Relaxed structures: R-3c NdAlO3(10-14) on R-3c LaAlO3(10-14)

1 cell of NdAlO3(10-14) on 1 of LaAlO3(10-14), with [1-210] along [1-210]; the film is strained by +0.9% and +0.6% in the plane and −0.4% along its normal. The learned potential PET-MAD placed the film on the substrate, for up to three pairs of terminations. DFT then relaxed up to 6 Å on each side of the interface, with the rest of the substrate held and the rest of the film rigid, and the same atoms of each slab alone.

The interface (28 Al, 14 La, 14 Nd and 84 O atoms), relaxed in r2SCAN+rVV10:
140
Lattice="5.3496 0 0 0 7.5583 0 0 0 50.4" pbc="T T F"
O 1.676 3.75 6.896
O 3.669 7.53 6.898
La 2.666 1.843 7.846
La 2.683 5.625 7.846
O 0.037 1.844 7.87
O 5.315 5.625 7.867
Al 0.211 3.741 7.987
Al 5.137 7.52 7.988
O 3.907 3.704 8.997
O 1.441 7.483 9.002
O 4.159 0.001 9.498
O 1.188 3.781 9.496
La 0.007 1.851 10.601
O 2.598 1.855 10.574
Al 2.676 3.744 10.579
O 2.753 5.633 10.575
La 5.341 5.63 10.601
Al 2.672 7.523 10.58
O 4.128 3.674 11.793
O 1.222 7.453 11.794
O 3.88 0.045 12.061
O 1.469 3.824 12.061
O 0.15 1.861 13.255
La 2.675 1.861 13.255
Al 0 3.75 13.255
La 2.675 5.64 13.255
O 5.199 5.64 13.255
Al 0 7.53 13.255
O 3.937 3.647 14.515
O 1.413 7.427 14.515
O 4.087 0.081 14.665
O 1.262 3.861 14.665
La 0 1.868 15.925
O 2.524 1.868 15.925
Al 2.675 3.758 15.925
La 0 5.647 15.925
O 2.825 5.647 15.925
Al 2.675 7.537 15.925
O 4.087 3.655 17.184
O 1.262 7.434 17.184
O 3.937 0.089 17.335
O 1.413 3.868 17.335
O 0.15 1.875 18.595
La 2.675 1.875 18.595
Al 0 3.765 18.595
La 2.675 5.654 18.595
O 5.199 5.654 18.595
Al 0 7.544 18.595
O 3.926 3.666 19.842
O 1.424 7.444 19.842
O 4.097 0.088 20.018
O 1.253 3.868 20.018
La 0.002 1.878 21.269
O 2.535 1.879 21.267
Al 2.68 3.768 21.268
O 2.814 5.659 21.268
La 5.347 5.658 21.269
Al 2.67 7.548 21.268
O 4.118 3.673 22.498
O 1.232 7.454 22.498
O 3.916 0.09 22.706
O 1.434 3.867 22.706
La 2.673 1.878 23.939
Al 5.341 3.774 23.947
La 2.676 5.657 23.939
Al 0.008 7.553 23.947
O 0.149 1.886 23.962
O 5.201 5.665 23.958
O 3.879 3.664 25.141
O 1.471 7.44 25.141
O 4.151 0.114 25.409
O 1.199 3.896 25.409
Al 2.667 0.007 26.601
Nd 0.011 1.889 26.589
O 2.485 1.898 26.61
Al 2.683 3.786 26.601
O 2.864 5.678 26.614
Nd 5.339 5.668 26.589
O 4.186 3.662 27.744
O 1.164 7.444 27.744
O 3.848 0.149 28.067
O 1.501 3.926 28.067
Al 0.003 0.026 29.224
O 0.187 1.915 29.226
Nd 2.663 1.918 29.226
Al 5.346 3.804 29.224
Nd 2.687 5.697 29.226
O 5.162 5.694 29.223
O 3.832 3.702 30.364
O 1.517 7.48 30.364
O 4.192 0.149 30.709
O 1.157 3.929 30.709
Al 2.674 0.047 31.855
Nd 0.009 1.937 31.855
O 2.533 1.936 31.854
Al 2.675 3.826 31.855
O 2.817 5.716 31.855
Nd 5.34 5.716 31.855
O 1.163 0 32.997
O 4.186 3.779 32.997
O 3.837 0.123 33.339
O 1.512 3.901 33.339
Al 0 0.075 34.481
O 0.142 1.965 34.481
Nd 2.665 1.966 34.481
Al 5.349 3.855 34.481
Nd 2.683 5.745 34.481
O 5.208 5.744 34.48
O 1.511 0.028 35.623
O 3.837 3.808 35.623
O 4.186 0.151 35.965
O 1.162 3.931 35.966
Al 2.674 0.104 37.107
Nd 0.009 1.994 37.107
O 2.533 1.993 37.106
Al 2.675 3.883 37.107
O 2.817 5.773 37.108
Nd 5.34 5.774 37.107
O 1.179 0.039 38.267
O 4.169 3.817 38.265
O 3.86 0.169 38.611
O 1.49 3.947 38.612
Al 5.339 0.11 39.784
O 0.069 2 39.788
Nd 2.669 2.007 39.769
Al 0.009 3.889 39.784
Nd 2.68 5.787 39.769
O 5.283 5.779 39.786
O 1.489 0.078 40.854
O 3.86 3.858 40.855
O 4.122 0.143 41.377
O 1.224 3.923 41.382
Al 2.465 0.114 42.371
Al 2.884 3.893 42.371
Nd 0.006 2.011 42.522
O 2.645 2.006 42.487
O 2.706 5.787 42.489
Nd 5.344 5.793 42.522
O 1 0.107 43.462
O 4.345 3.885 43.465

The strained slab of R-3c NdAlO3(10-14) alone (14 Al, 14 Nd and 42 O atoms), relaxed in r2SCAN+rVV10:
70
Lattice="5.3496 0 0 0 7.5583 0 0 0 32" pbc="T T F"
O 4.358 0.007 7.116
O 0.991 3.786 7.116
Nd 0.018 1.869 8.06
O 2.616 1.874 8.101
Nd 5.332 5.648 8.06
O 2.733 5.653 8.101
Al 2.462 3.773 8.172
Al 2.887 7.552 8.172
O 4.167 3.72 9.114
O 1.182 7.5 9.114
O 3.812 0.046 9.718
O 1.537 3.825 9.718
O 0.104 1.887 10.71
Nd 2.657 1.88 10.741
Al 5.339 3.777 10.731
Nd 2.693 5.659 10.741
O 5.245 5.666 10.709
Al 0.011 7.556 10.731
O 3.812 3.705 11.843
O 1.538 7.483 11.843
O 4.231 0.086 12.268
O 1.119 3.865 12.268
Al 2.675 0.012 13.374
Nd 0.009 1.902 13.374
O 2.533 1.901 13.373
Al 2.675 3.791 13.374
O 2.817 5.681 13.374
Nd 5.34 5.682 13.374
O 4.186 3.744 14.516
O 1.163 7.524 14.516
O 3.837 0.088 14.858
O 1.512 3.867 14.858
Al 0 0.041 16
O 0.142 1.931 16
Nd 2.665 1.931 16
Al 0 3.82 16
Nd 2.684 5.71 16
O 5.208 5.709 15.999
O 3.838 3.773 17.142
O 1.511 7.552 17.142
O 4.187 0.116 17.484
O 1.163 3.896 17.485
Al 2.675 0.07 18.626
Nd 0.009 1.959 18.626
O 2.533 1.959 18.625
Al 2.675 3.848 18.626
O 2.817 5.738 18.627
Nd 5.34 5.739 18.626
O 1.179 0.005 19.786
O 4.17 3.782 19.784
O 3.86 0.134 20.13
O 1.49 3.912 20.131
Al 5.339 0.075 21.303
O 0.069 1.966 21.306
Nd 2.669 1.972 21.288
Al 0.009 3.854 21.303
O 5.283 5.744 21.305
Nd 2.68 5.752 21.288
O 1.489 0.043 22.373
O 3.86 3.823 22.374
O 4.123 0.108 22.896
O 1.225 3.888 22.901
Al 2.465 0.079 23.89
Al 2.885 3.858 23.89
Nd 0.006 1.976 24.041
O 2.645 1.971 24.006
O 2.707 5.752 24.008
Nd 5.345 5.758 24.041
O 1.001 0.072 24.981
O 4.346 3.85 24.984

The interface (28 Al, 14 La, 14 Nd and 84 O atoms), relaxed in r2SCAN+rVV10:
140
Lattice="5.3496 0 0 0 7.5583 0 0 0 50.4" pbc="T T F"
O 3.652 3.746 6.891
O 1.693 7.523 6.888
O 0.055 1.879 7.852
La 2.665 1.887 7.855
La 2.684 5.663 7.855
O 5.296 5.656 7.854
Al 5.129 3.759 7.976
Al 0.22 7.539 7.975
O 3.93 0.034 9.033
O 1.417 3.813 9.038
O 4.14 3.696 9.465
O 1.208 7.476 9.464
La 0.002 1.863 10.604
O 2.571 1.865 10.582
Al 2.689 3.753 10.588
O 2.78 5.645 10.58
La 5.347 5.641 10.605
Al 2.66 7.532 10.587
O 4.055 0.058 11.877
O 1.296 3.838 11.879
O 3.959 3.661 11.987
O 1.392 7.439 11.989
O 0.15 1.861 13.262
La 2.675 1.861 13.262
Al 0 3.75 13.262
La 2.675 5.64 13.262
O 5.199 5.64 13.262
Al 0 7.53 13.262
O 3.937 3.647 14.522
O 1.413 7.427 14.522
O 4.087 0.081 14.672
O 1.262 3.861 14.672
La 0 1.868 15.932
O 2.524 1.868 15.932
Al 2.675 3.758 15.932
La 0 5.647 15.932
O 2.825 5.647 15.932
Al 2.675 7.537 15.932
O 4.087 3.655 17.192
O 1.262 7.434 17.192
O 3.937 0.089 17.342
O 1.413 3.868 17.342
O 0.15 1.875 18.602
La 2.675 1.875 18.602
Al 0 3.765 18.602
La 2.675 5.654 18.602
O 5.199 5.654 18.602
Al 0 7.544 18.602
O 3.981 3.651 19.912
O 1.369 7.431 19.912
O 4.042 0.106 19.962
O 1.307 3.885 19.962
O 2.503 1.877 21.275
La 5.346 1.885 21.277
Al 2.657 3.77 21.276
La 0.003 5.664 21.277
O 2.846 5.657 21.274
Al 2.693 7.548 21.276
O 4.045 0.119 22.584
O 3.99 3.639 22.637
O 1.305 3.9 22.584
O 1.359 7.418 22.637
La 2.68 1.887 23.949
La 2.67 5.666 23.949
O 0.196 1.875 23.969
Al 0.016 3.767 23.957
O 5.154 5.654 23.971
Al 5.334 7.546 23.957
O 3.928 0.144 25.203
O 1.423 3.921 25.203
O 4.101 3.603 25.368
O 1.249 7.384 25.368
O 2.432 1.861 26.625
Nd 5.349 1.876 26.6
Al 2.662 3.753 26.612
O 2.919 5.64 26.623
Nd 0.002 5.656 26.6
Al 2.689 7.533 26.611
O 4.155 0.135 27.787
O 1.195 3.915 27.787
O 3.881 3.571 28.047
O 1.47 7.349 28.047
O 0.225 1.84 29.236
Nd 2.669 1.834 29.235
Al 0.01 3.731 29.236
Nd 2.682 5.613 29.235
O 5.126 5.619 29.237
Al 5.341 7.509 29.236
O 3.843 0.069 30.388
O 1.508 3.848 30.388
O 4.182 3.591 30.707
O 1.169 7.37 30.707
Nd 0.01 1.816 31.866
O 2.534 1.817 31.865
Al 2.675 3.706 31.866
O 2.818 5.596 31.866
Nd 5.341 5.595 31.865
Al 2.676 7.485 31.865
O 1.164 3.753 33.008
O 4.187 7.532 33.008
O 3.838 3.63 33.35
O 1.513 7.41 33.349
O 0.143 1.788 34.492
Nd 2.666 1.787 34.491
Al 0.001 3.678 34.492
Nd 2.684 5.567 34.492
O 5.209 5.567 34.491
Al 0.001 7.456 34.492
O 1.512 3.725 35.634
O 3.838 7.503 35.634
O 4.187 3.602 35.975
O 1.163 7.38 35.976
Nd 0.01 1.759 37.118
O 2.534 1.76 37.117
Al 2.675 3.648 37.118
O 2.818 5.538 37.118
Nd 5.341 5.538 37.117
Al 2.676 7.428 37.117
O 1.18 3.713 38.277
O 4.17 7.494 38.276
O 3.861 3.584 38.621
O 1.491 7.364 38.623
Nd 2.67 1.746 39.779
O 0.07 1.753 39.798
Al 5.34 3.643 39.794
Nd 2.681 5.524 39.78
O 5.284 5.533 39.796
Al 0.01 7.422 39.795
O 1.49 3.675 40.864
O 3.861 7.453 40.865
O 4.123 3.61 41.387
O 1.225 7.389 41.392
Al 2.466 3.639 42.381
Al 2.885 7.418 42.381
Nd 0.007 1.742 42.532
O 2.646 1.747 42.498
O 2.707 5.524 42.5
Nd 5.345 5.519 42.532
O 1.001 3.646 43.472
O 4.346 7.426 43.475

The interface (28 Al, 14 La, 14 Nd and 84 O atoms), relaxed in r2SCAN+rVV10:
140
Lattice="5.3496 0 0 0 7.5583 0 0 0 50.4" pbc="T T F"
O 4.331 3.742 6.886
O 4.316 7.544 6.93
O 2.484 1.871 7.794
La 5.292 1.87 7.887
O 2.603 5.635 7.854
La 5.268 5.641 7.851
Al 2.841 3.738 7.976
Al 2.821 7.549 7.998
O 1.249 7.492 9.075
O 1.307 3.794 9.152
O 3.935 3.668 9.402
O 3.873 0.053 9.469
O 0.126 1.863 10.612
La 2.646 1.879 10.637
Al 5.344 3.751 10.592
La 2.647 5.626 10.59
O 5.26 5.645 10.573
Al 0.007 7.535 10.591
O 1.434 7.44 11.833
O 4.011 3.67 11.947
O 1.331 3.849 11.936
O 4.123 0.06 12.054
La 0 1.868 13.267
O 2.524 1.868 13.267
Al 2.675 3.758 13.267
La 0 5.647 13.267
O 2.825 5.647 13.267
Al 2.675 7.537 13.267
O 4.087 3.655 14.527
O 1.262 7.434 14.527
O 3.937 0.089 14.677
O 1.413 3.868 14.677
O 0.15 1.875 15.937
La 2.675 1.875 15.937
Al 0 3.765 15.937
La 2.675 5.654 15.937
O 5.199 5.654 15.937
Al 0 7.544 15.937
O 3.937 3.662 17.197
O 1.413 7.441 17.197
O 4.087 0.096 17.347
O 1.262 3.875 17.347
La 0 1.882 18.607
O 2.524 1.882 18.607
Al 2.675 3.772 18.607
La 0 5.662 18.607
O 2.825 5.662 18.607
Al 2.675 7.551 18.607
O 4.106 3.686 19.847
O 1.243 7.465 19.846
O 3.919 0.083 20.039
O 1.429 3.862 20.038
Al 0.008 0 21.28
O 0.1 1.889 21.279
La 2.672 1.893 21.281
Al 5.342 3.778 21.28
La 2.677 5.673 21.281
O 5.25 5.668 21.281
O 3.888 3.73 22.492
O 1.462 7.511 22.492
O 4.128 0.049 22.735
O 1.222 3.827 22.735
Al 2.665 0.004 23.958
La 0.002 1.901 23.951
O 2.638 1.893 23.973
Al 2.685 3.784 23.958
O 2.712 5.672 23.97
La 5.348 5.68 23.951
O 4.173 3.78 25.127
O 1.176 7.557 25.127
O 3.845 0.002 25.445
O 1.505 3.783 25.445
Al 0.007 0.005 26.612
Nd 2.678 1.913 26.599
O 5.307 1.892 26.621
Al 5.342 3.784 26.612
O 0.043 5.671 26.625
Nd 2.671 5.692 26.599
O 1.54 0.054 27.731
O 3.809 3.831 27.731
O 1.147 3.721 28.102
O 4.203 7.502 28.102
O 2.793 1.885 29.236
Nd 5.335 1.899 29.236
Al 2.673 3.776 29.235
Nd 0.014 5.678 29.237
O 2.557 5.664 29.234
Al 2.677 7.555 29.235
O 1.145 0.078 30.363
O 4.204 3.858 30.363
O 1.527 3.677 30.732
O 3.823 7.455 30.732
Nd 2.684 1.871 31.866
O 5.208 1.871 31.865
Al 0 3.76 31.866
O 0.143 5.65 31.866
Nd 2.666 5.649 31.866
Al 0 7.54 31.866
O 1.512 0.029 33.008
O 3.838 3.807 33.008
O 4.187 7.464 33.349
O 1.163 3.684 33.35
O 2.817 1.842 34.492
Nd 5.34 1.841 34.492
Al 2.675 3.732 34.492
Nd 0.009 5.621 34.492
O 2.534 5.622 34.491
Al 2.675 7.511 34.492
O 1.163 -0.001 35.634
O 4.186 3.779 35.634
O 1.512 3.657 35.976
O 3.838 7.435 35.977
Nd 2.684 1.813 37.118
O 5.208 1.814 37.117
Al 0 3.703 37.118
O 0.143 5.593 37.118
Nd 2.666 5.592 37.118
Al 0 7.483 37.118
O 3.854 3.768 38.278
O 1.495 7.549 38.276
O 1.185 3.638 38.622
O 4.165 7.419 38.623
O 2.744 1.807 39.798
Nd 5.344 1.8 39.78
Al 2.665 3.697 39.795
Nd 0.006 5.579 39.78
O 2.608 5.587 39.797
Al 2.684 7.477 39.795
O 4.164 3.73 40.865
O 1.185 7.508 40.866
O 1.448 3.665 41.388
O 3.9 7.443 41.393
Al 5.14 3.694 42.382
Al 0.21 7.473 42.382
Nd 2.681 1.796 42.533
O 5.32 1.802 42.498
O 0.032 5.579 42.5
Nd 2.67 5.573 42.533
O 3.676 3.701 43.473
O 1.671 7.48 43.475
